Relaxed structures from a DFT study of a free-standing 1.07 nm thick (100) film of Cu (Fm-3m); 6 atomic layers, with 7.8 O atoms/nm² adsorbed in an ordered layer on the top face

They can include metastable forms, forms that only their symmetry keeps from distorting, and reference structures, such as a clean host or a free molecule. Many lattices were held, and may come from another functional.

A film (12 Cu and 1 O atoms), relaxed in PBEsol:
13
Lattice="2.5284 2.5284 0 -2.5284 2.5284 0 0 0 23.9" pbc="T T F"
Cu -1.174 3.7 7.61
Cu 1.354 3.7 7.612
Cu 0.091 2.435 9.333
Cu 0.091 4.963 9.333
Cu -1.171 3.698 11.117
Cu 1.357 3.698 11.121
Cu 0.094 2.431 12.903
Cu 0.095 4.96 12.903
Cu 1.36 3.693 14.65
Cu -1.168 3.693 14.693
Cu 0.098 2.426 16.538
Cu 0.097 4.955 16.543
O 1.361 3.692 17.249

A film (12 Cu and 1 O atoms), relaxed in PBEsol:
13
Lattice="2.5284 2.5284 0 -2.5284 2.5284 0 0 0 23.9" pbc="T T F"
Cu 1.225 1.266 7.555
Cu 1.225 3.794 7.553
Cu -0.039 2.53 9.277
Cu 2.49 2.53 9.277
Cu 1.225 1.266 11.065
Cu 1.225 3.794 11.061
Cu -0.039 2.53 12.846
Cu 2.49 2.53 12.846
Cu 1.225 1.266 14.598
Cu 1.225 3.794 14.638
Cu -0.039 2.53 16.493
Cu 2.49 2.53 16.493
O 1.225 1.266 17.198

A film (12 Cu and 1 O atoms), relaxed in r2SCAN:
13
Lattice="2.5284 2.5284 0 -2.5284 2.5284 0 0 0 23.9" pbc="T T F"
Cu 1.225 1.266 7.506
Cu 1.225 3.794 7.504
Cu -0.039 2.53 9.244
Cu 2.49 2.53 9.244
Cu 1.225 3.794 11.047
Cu 1.225 1.266 11.052
Cu -0.039 2.53 12.854
Cu 2.49 2.53 12.854
Cu 1.225 1.266 14.617
Cu 1.225 3.794 14.664
Cu -0.039 2.53 16.538
Cu 2.49 2.53 16.538
O 1.225 1.266 17.236
